Relaxed structures: amorphous Zn50Si25W20Mg5 oxide

A learned potential made each cell by melting and quenching, and DFT then relaxed it at 0 K.

A cell of the glass, with its volume free (Mg2O63Si9W8Zn19), relaxed in r2SCAN+rVV10:
101
Lattice="11.0864 0 0 0 11.0864 0 0 0 11.0864" pbc="T T T"
O 2.166 10.554 0.156
O 5.65 3.175 0.296
Zn 9.566 4.64 0.26
O 1.877 2.807 0.368
O 7.549 0.94 0.524
O 2.236 5.716 0.47
W 3.937 10.541 0.497
O 10.715 1.109 0.688
Zn 3.725 6.82 1.146
W 6.942 2.432 1.281
W 1.588 4.24 1.363
Zn 6.844 8.906 1.502
O 8.248 3.643 1.591
O 3.796 0.939 1.686
O 8.803 9.082 1.737
O 10.887 4.384 1.817
O 5.179 9.797 1.788
Si 10.972 0.95 2.295
O 10.862 10.44 2.607
O 1.378 1.462 2.748
O 2.591 4.141 2.753
O 3.722 7.464 2.827
O 6.363 1.955 2.865
Si 2.903 0.981 3.047
Si 9.617 9.506 3.081
Zn 9.565 3.774 3.176
O 8.564 5.759 3.199
O 9.966 1.79 3.293
O 6.821 8.285 3.496
Zn 4.457 9.406 3.608
O 2.872 10.574 3.69
O 10.047 8.24 4
O 8.681 10.448 4.044
W 7.371 6.652 4.121
O 3.595 1.937 4.178
O 5.88 5.693 4.159
Si 3.076 7.145 4.27
O 1.491 7.411 4.327
Mg 5.544 1.668 4.565
O 3.392 5.637 4.846
Zn 7.21 9.768 4.928
O 5.453 10.814 4.874
Zn 9.502 0.876 5.014
O 9.355 3.923 5.153
O 0.908 4.015 5.151
O 3.97 8.15 5.191
O 0.631 9.974 5.199
O 5.957 3.458 5.276
Zn 2.359 2.831 5.367
W 0.241 8.293 5.562
Zn 2.325 10.849 5.571
W 4.757 4.778 5.763
O 7.768 6.857 5.843
O 7.75 1.338 5.875
O 10.632 6.342 5.88
Zn 7.752 3.405 5.99
W 10.736 4.556 6.308
O 1.706 1.363 6.472
Si 5.238 10.533 6.512
O 3.651 3.7 6.6
O 6.376 9.346 6.65
O 10.317 0.495 6.759
O 9.908 8.666 6.819
O 1.468 8.068 6.876
O 3.688 10.293 6.851
O 5.453 5.79 7.021
Zn 3.31 8.376 7.033
O 5.716 0.777 7.312
Mg 9.164 6.905 7.256
Si 0.382 1.434 7.409
O 10.914 2.972 7.375
Si 7.259 1.306 7.469
Zn 6.316 7.603 7.507
O 1.23 5.21 7.624
O 9.398 4.999 7.653
O 7.226 2.9 7.838
Zn 9.535 10.183 7.969
O 4.636 8.052 8.417
O 8.135 0.43 8.502
O 7.859 7.347 8.611
Zn 8.431 3.938 8.926
O 0.59 1.081 8.99
O 3.337 4.328 9.306
W 1.883 5.315 9.272
O 2.452 7.088 9.34
Si 3.996 7.575 9.794
O 7.13 5.163 9.93
O 9.908 10.002 9.95
O 0.467 4.596 10.148
Zn 5.253 4.561 10.113
Si 7.737 6.675 10.098
O 9.374 2.929 10.238
O 4.796 0.106 10.268
Zn 8.961 0.895 10.285
Zn 0.225 2.514 10.291
Zn 0.495 10.794 10.484
O 4.702 6.352 10.597
O 9.273 6.489 10.71
O 7.115 7.841 11.033
Zn 9.277 8.544 11.035
O 3.825 8.628 10.999

A cell of the glass, with its volume free (Mg2O62Si10W7Zn19), relaxed in r2SCAN+rVV10:
100
Lattice="11.1089 0 0 0 11.1089 0 0 0 11.1089" pbc="T T T"
Zn 7.159 1.186 0.01
Si 1.81 9.633 0.112
O 3.074 2.418 0.232
O 0.972 11.062 0.183
O 6.778 3.091 0.475
Zn 2.968 4.306 0.451
O 4.76 4.838 0.618
Zn 10.021 10.53 0.578
Zn 8 4.59 0.828
O 8.787 0.865 0.888
O 2.907 6.79 0.869
O 0.849 8.505 0.879
O 3.231 9.654 0.876
O 1.123 4.743 1.045
Mg 1.469 1.701 1.057
Zn 4.368 0.126 1.345
W 1.223 6.651 1.251
O 6.928 6.313 1.581
Zn 5.037 6.308 1.873
O 2.887 1.003 2.279
O 0.194 2.224 2.338
Zn 9.492 1.165 2.582
O 8.818 4.947 2.643
O 8.97 7.65 2.65
O 9.955 10.211 2.575
Zn 3.697 9.012 2.734
O 5.385 10.218 2.68
Si 7.992 6.352 2.791
O 1.079 6.75 3.043
O 4.158 7.248 3.258
Si 9.188 9.068 3.421
Si 2.656 0.57 3.793
Si 0.265 2.481 3.927
O 7.718 9.56 3.92
O 2.332 10.068 3.857
Zn 8.567 3.688 4.128
Si 6.242 10.227 4.053
O 6.702 3.143 4.188
O 7.2 6.307 4.221
Zn 2.593 6.686 4.192
O 9.764 2.167 4.263
O 4.023 3.498 4.403
O 1.416 1.391 4.485
O 4.048 0.878 4.578
O 0.656 3.903 4.596
O 6.54 0.592 4.733
O 10.231 8.725 4.653
W 5.288 2.311 4.876
Zn 0.72 9.994 4.864
O 5.359 9.363 5.137
Zn 2.423 4.071 5.308
O 10.524 0.042 5.666
Si 7.775 6.06 5.729
O 8.74 4.755 5.784
O 3.047 5.944 5.835
O 0.017 6.245 6.085
O 8.607 7.409 6.072
Zn 4.771 6.627 6.242
W 10.425 7.805 6.407
Zn 10.583 4.374 6.455
O 0.84 8.861 6.495
O 5.265 2.342 6.649
Si 4.662 9.668 6.591
Zn 7.204 0.265 6.66
O 6.496 6.003 6.713
O 3.207 10.43 6.733
O 11.022 2.534 6.878
W 10.108 1.038 7.065
O 8.407 1.629 7.15
O 2.339 3.889 7.233
O 4.306 8.232 7.231
Zn 4.071 0.95 7.44
O 8.692 10.082 7.362
O 5.629 10.688 7.419
Mg 2.401 8.822 7.773
O 1.748 6.925 8.148
W 2.682 5.393 8.17
O 10.007 7.897 8.177
O 4.4 5.757 8.377
O 10.86 4.68 8.545
O 10.822 0.339 8.575
Zn 6.412 6.324 8.657
O 7.238 8.056 8.982
W 8.385 9.41 9.035
O 3.155 1.202 9.085
Zn 1.239 1.012 9.47
Zn 0.19 7.974 9.616
O 1.789 9.194 9.648
O 4.938 3.157 9.653
O 2.17 4.804 9.807
O 7.533 10.761 9.765
O 6.814 5.12 10.017
Si 4.103 1.882 10.237
W 0.052 4.394 10.262
O 9.732 9.221 10.3
O 0.594 2.652 10.398
Si 5.813 4.077 10.702
O 0.11 6.398 10.74
O 5.18 0.847 10.899
O 9.563 4.241 10.944

A cell of the glass, with its volume free (Mg2O63Si9W8Zn19), relaxed in r2SCAN+rVV10:
101
Lattice="10.8353 0 0 0 10.8353 0 0 0 10.8353" pbc="T T T"
Si 0.506 3.573 0.033
O 8.549 8.678 0.066
O 5.376 10.568 0.059
O 6.318 7.337 0.15
Si 9.413 10.035 0.422
Zn 2.631 7.202 0.459
Zn 3.643 3.32 0.59
Zn 8.899 1.872 0.698
O 2.607 9.157 0.933
O 8.113 3.688 1.02
O 8.597 6.301 1.047
Si 7.672 7.613 1.01
O 5.432 4.396 1.103
O 0.009 9.842 1.099
Zn 3.797 10.693 1.206
O 8.453 0.095 1.355
Zn 6.609 10.242 1.52
O 2.922 1.474 1.665
O 0.5 3.968 1.657
O 0.878 7.419 1.721
Si 1.219 9.008 1.749
Zn 10.311 6.155 1.866
O 3.544 6.385 1.855
O 6.084 1.952 2.008
W 6.681 3.727 2.119
O 7.262 8.459 2.32
O 3.154 3.896 2.44
O 9.478 2.375 2.784
O 5.095 10.56 2.876
Si 2.934 2.381 2.989
O 1.457 9.669 3.246
O 7.156 5.127 3.298
W 10.699 3.424 3.402
W 3.392 5.798 3.533
O 10.016 5.164 3.574
O 1.445 2.364 3.717
W 5.903 1.075 3.846
O 7.484 0.257 3.919
O 6.624 2.937 4.049
O 4.019 1.948 4.107
O 4.803 4.872 4.134
O 9.757 8.967 4.071
Zn 7.783 9.117 4.076
O 1.817 5.273 4.319
O 3.746 7.32 4.424
W 0.321 9.893 4.699
O 10.372 0.577 4.831
W 6.558 4.714 5.142
O 10.43 3.149 5.229
Zn 9.837 5.606 5.469
O 5.598 0.86 5.643
Zn 4.639 8.544 5.637
O 6.518 9.123 5.594
O 6.307 6.375 5.718
O 1.842 0.069 5.816
Zn 1.272 1.943 5.868
O 8.229 4.368 5.907
O 9.123 7.199 6.15
O 0.516 8.672 6.165
Zn 4.312 2.231 6.29
O 5.514 3.871 6.333
Zn 1.842 4.876 6.276
Zn 7.129 0.042 6.617
O 8.336 1.675 6.64
O 2.555 3.148 6.648
Zn 7.291 7.729 6.669
W 9.415 3.004 7.046
O 10.784 4.838 7.047
Si 9.977 8.27 7.022
O 3.401 9.147 6.992
O 2.695 6.383 7.162
O 8.992 9.525 7.208
Si 2.633 10.562 7.25
O 0.029 2.021 7.62
O 3.509 0.984 7.73
Mg 1.806 8.156 7.89
O 5.888 2.167 8.063
O 10.692 7.653 8.343
Zn 5.822 4.017 8.373
O 1.514 10.192 8.397
O 6.567 10.545 8.482
O 8.746 3.612 8.557
Si 3.444 6.04 8.564
O 7.269 7.736 8.566
Zn 2.955 2.749 8.653
Zn 0.218 5.805 8.72
O 3.951 4.53 8.754
O 4.756 6.98 8.849
Mg 8.126 9.452 8.963
Zn 0.208 0.677 9.054
O 6.796 5.298 9.379
Si 6.26 6.838 9.437
O 2.245 6.65 9.543
W 5.865 1.092 9.56
O 9.528 10.62 9.767
O 4.358 2.085 10.116
Zn 8.49 4.82 10.245
O 7.283 1.746 10.331
O 1.993 3.513 10.261
O 10.499 4.887 10.302
O 10.585 2.162 10.62

A cell of the glass, with its volume free (Mg2O62Si10W7Zn19), relaxed in r2SCAN+rVV10:
100
Lattice="10.8864 0 0 0 10.8864 0 0 0 10.8864" pbc="T T T"
O 8.436 0.149 0.328
O 6.188 9.464 0.53
O 10.879 8.832 0.604
O 6.295 2.26 0.71
O 9.719 6.398 0.79
O 6.98 6.168 0.89
O 0.784 0.853 0.981
Si 8.425 5.457 1.04
W 2.205 5.197 1.289
O 1.733 6.904 1.296
Mg 2.671 10.834 1.431
Zn 7.951 2.689 1.461
W 7.559 10.074 1.615
O 4.219 1.112 1.662
O 3.591 9.128 1.719
O 3.897 5.035 1.791
Zn 5.458 6.065 2.119
O 8.12 8.465 2.13
O 9.592 2.151 2.307
O 1.069 4.239 2.299
Zn 0.834 8.306 2.378
O 8.526 4.692 2.451
W 0.032 0.622 2.655
O 9.431 10.542 2.699
O 6.756 0.19 2.841
O 5.622 7.834 2.928
O 1.27 10.144 2.918
Zn 5.367 1.848 3.02
Zn 10.323 3.841 3.118
Si 4.222 8.629 3.111
O 6.995 2.845 3.472
O 3.153 7.533 3.642
O 5.861 5.165 3.771
Zn 8.501 1.782 4.046
Zn 7.269 8.051 4.037
O 0.478 1.584 4.117
O 0.62 7.293 4.087
O 4.019 2.623 4.239
O 4.397 9.82 4.192
W 7.381 4.575 4.431
O 8.163 6.262 4.588
O 9.045 8.846 4.633
O 9.221 3.653 4.71
Si 2.096 7.152 4.776
Zn 9.887 7.077 5.131
O 2.455 5.647 5.217
O 8.489 0.645 5.479
O 6.686 9.349 5.458
Si 5.274 10.122 5.552
O 5.272 0.859 5.722
W 3.747 2.081 5.907
Zn 0.724 1.02 5.967
O 6.968 4.151 6.103
O 2.272 8.123 6.059
W 8.935 9.926 6.1
O 2.617 0.707 6.164
O 2.203 3.283 6.188
O 0.205 5.244 6.413
O 10.659 10.245 6.386
Si 1.802 4.831 6.46
Zn 9.723 3.8 6.564
O 4.397 9.602 6.832
O 9.399 7.72 6.926
O 10.549 2.162 7.127
Si 3.38 8.417 7.206
O 4.561 2.89 7.335
O 4.288 7.092 7.476
O 8.024 9.985 7.729
Zn 6.317 3.628 7.884
O 2.322 5.277 7.93
Zn 10.32 6.335 7.926
Zn 7.994 8.06 8.14
O 9.038 4.848 8.218
O 2.558 8.775 8.565
Si 10.884 1.726 8.67
O 1.549 1.38 8.822
O 7.782 2.652 8.782
Zn 3.491 4.005 8.823
O 5.273 5.016 8.835
Si 5.071 6.613 8.835
Zn 2.417 10.656 8.857
O 6.434 7.453 8.982
O 9.958 0.454 9.096
Zn 7.909 0.601 9.06
Si 8.911 3.689 9.343
Mg 2.191 6.72 9.395
O 5.986 0.636 9.496
O 0.275 6.998 9.524
O 10.354 2.981 9.593
O 8.822 8.193 9.989
O 3.96 2.639 10.057
O 4.104 7.091 10.096
O 2.165 4.818 10.442
O 3.591 10.73 10.446
Si 10.177 7.609 10.655
W 4.93 1.361 10.757
O 8.461 4.211 10.838
Zn 7.081 7.798 10.791
Zn 4.279 8.903 10.795
Zn 10.355 10.563 10.762

A cell of the glass, with its volume free (Mg2O63Si9W8Zn19), relaxed in r2SCAN+rVV10:
101
Lattice="10.8831 0 0 0 10.8831 0 0 0 10.8831" pbc="T T T"
Si 6.802 4.449 0.036
O 9.561 2.091 0.14
O 4.5 8.346 0.22
Zn 4.364 6.191 0.286
O 8.121 10.472 0.348
O 3.252 2.68 0.441
W 1.071 10.178 0.444
O 4.733 0.619 0.459
Si 2.394 4.083 0.503
O 9.576 7.322 0.839
Zn 8.689 8.936 1.35
W 5.147 2.074 1.419
O 10.548 10.1 1.446
O 7.6 4.294 1.458
Zn 8.915 5.76 1.573
O 2.461 10.075 1.56
Zn 8.708 2.676 1.772
O 6.727 1.695 2.055
O 10.069 4.233 2.112
O 2.374 4.423 2.11
O 4.112 6.652 2.198
Mg 4.847 8.472 2.156
O 4.91 3.922 2.308
O 6.8 8.671 2.345
O 3.993 1.592 2.996
O 9.459 1.588 3.179
Mg 2.154 2.828 3.299
W 4.039 5.183 3.324
O 7.784 6.382 3.273
O 9.198 8.469 3.444
Zn 2.929 10.825 3.397
Si 7.591 7.937 3.549
O 1.229 1.027 3.632
Si 10.365 4.601 3.637
O 10.698 6.208 3.652
Zn 7.254 4.649 3.834
O 1.06 8.442 3.865
O 3.754 8.926 3.908
Si 10.5 7.72 4.149
O 0.715 3.763 4.29
O 5.448 5.559 4.283
O 2.69 6.402 4.417
W 10.486 1.039 4.487
O 6.578 3.04 4.571
O 3.361 3.81 4.582
O 9.081 4.258 4.577
Si 2.478 8.02 4.597
Zn 4.703 2.352 4.795
O 7.029 8.573 4.962
O 10.211 10.251 4.983
O 3.161 0.567 5.425
O 8.311 1.045 5.462
Zn 5.158 8.76 5.47
Zn 1.751 4.876 5.566
Zn 8.332 9.97 5.642
O 10.129 7.646 5.742
Si 7.237 2.212 5.806
O 10.777 1.912 6.097
O 2.436 8.551 6.125
O 4.762 7.005 6.156
O 5.82 1.531 6.319
Zn 9.795 3.624 6.319
O 10.852 5.197 6.621
O 7.967 3.176 6.953
Si 10.05 6.551 6.965
O 2.776 5.322 7.132
O 4.656 9.816 7.104
W 3.06 10.859 7.093
O 8.466 6.278 7.301
O 7.683 9.686 7.421
O 1.327 10.419 7.459
Zn 6.24 0.183 7.572
W 4.209 6.231 7.623
Zn 10.82 0.861 7.772
Zn 7.304 4.784 7.875
Zn 7.439 7.801 7.877
Zn 1.514 8.309 7.881
O 3.327 1.474 8.012
O 5.41 4.949 7.957
O 10.788 7.317 8.213
O 5.635 7.549 8.558
O 3.249 7.602 8.646
O 10.58 2.504 8.749
O 7.565 1.002 8.814
O 9.982 10.585 9.111
O 3.268 10.152 9.248
Zn 8.546 2.555 9.258
W 4.627 8.898 9.428
O 8.366 8.401 9.51
O 6.062 9.966 9.464
W 8.256 10.256 9.479
O 7.872 4.284 9.673
Zn 3.354 1.275 10.005
Zn 10.17 7.532 9.995
Si 0.095 2.367 10.331
O 0.996 8.768 10.251
O 1.139 1.01 10.496
O 2.937 5.267 10.459
O 0.919 3.631 10.845
O 6.149 5.889 10.831
O 5.811 3.135 10.853

A cell of the glass, with its volume free (MgO64Si10W8Zn19), relaxed in r2SCAN+rVV10:
102
Lattice="11.0243 0 0 0 11.0243 0 0 0 11.0243" pbc="T T T"
O 8.983 6.5 0.089
O 8.766 0.94 0.217
Si 6.036 10.985 0.279
O 0.245 2.174 0.413
Si 3.352 0.499 0.484
Zn 9.339 2.827 0.473
Zn 5.898 3.387 0.454
O 1.957 10.676 0.571
W 9.802 7.921 0.719
O 7.722 3.685 1.223
O 10.759 9.615 1.193
Zn 6.398 7.6 1.415
O 8.287 8.601 1.448
Si 3.277 7.675 1.525
O 4.67 8.359 1.663
Zn 2.089 4.685 1.818
Si 1.176 9.936 1.809
O 4.561 3.629 1.914
O 6.376 10.774 1.86
O 3.771 1.031 1.979
O 10.666 7.159 2.131
O 0.091 4.419 2.172
O 6.247 5.73 2.176
O 2.051 8.604 2.171
Zn 0.734 1.88 2.254
O 3.119 6.237 2.302
Si 7.497 4.763 2.425
Si 3.774 2.492 2.749
O 8.738 5.733 2.698
Zn 7.92 10.006 2.776
O 2.24 3.011 2.872
O 1.157 0.024 3.007
O 10.048 2.122 3.129
Zn 4.65 5.342 3.161
W 10.495 5.546 3.367
Zn 5.697 0.67 3.457
O 6.798 8.324 3.512
O 7.633 1.09 3.649
O 7.395 3.809 3.806
O 4.559 2.113 4.138
W 8.663 2.451 4.17
O 0.951 6.181 4.162
O 9.182 9.776 4.243
O 3.943 8.217 4.259
Zn 2.168 7.605 4.52
O 9.895 4.342 4.652
W 5.577 8.727 4.741
Zn 1.571 10.93 4.873
O 4.649 5.019 4.997
O 9.47 7.006 4.962
O 0.759 9.026 5.019
O 5.677 10.491 4.993
W 10.022 8.688 5.353
Zn 4.947 3.292 5.698
O 1.048 1.651 5.758
O 8.901 2.001 5.853
O 3.005 10.39 6.017
O 5.964 7.837 6.229
Zn 9.696 5.538 6.344
O 2.73 6.875 6.304
Zn 4.634 6.321 6.378
O 1.234 4.653 6.634
W 1.608 2.869 6.926
O 3.353 2.78 6.965
O 0.119 6.934 7.03
O 9.586 9.155 6.997
Si 1.567 6.227 7.162
O 6.125 3.424 7.303
Zn 7.915 2.538 7.439
O 9.119 4.14 7.511
W 3.486 10.314 7.751
O 4.745 0.516 8.07
O 5.151 5.84 8.165
O 3.986 8.675 8.265
O 8.026 0.961 8.515
O 8.916 6.461 8.508
O 1.034 2.57 8.58
Si 5.84 4.442 8.595
Zn 10.308 7.958 8.558
O 2.002 6.159 8.726
O 2.067 10.779 8.664
Si 8.847 4.877 8.96
O 10.469 0.039 9.331
Zn 4.611 1.894 9.386
O 7.295 4.561 9.35
Zn 4.68 7.372 9.473
O 4.934 3.752 9.748
Zn 7.71 7.518 9.656
W 8.742 10.958 9.788
O 9.166 8.929 9.897
O 9.822 4.148 10.018
Zn 1.006 0.844 10.072
Mg 0.649 3.634 10.242
Si 1.665 6.549 10.276
O 0.345 7.501 10.308
O 7.02 10.137 10.339
O 2.968 1.684 10.494
O 6.164 7.214 10.548
O 5.955 1.529 10.887
O 2.947 7.37 10.911
O 1.576 5.121 11.015
O 4.485 10.502 10.982
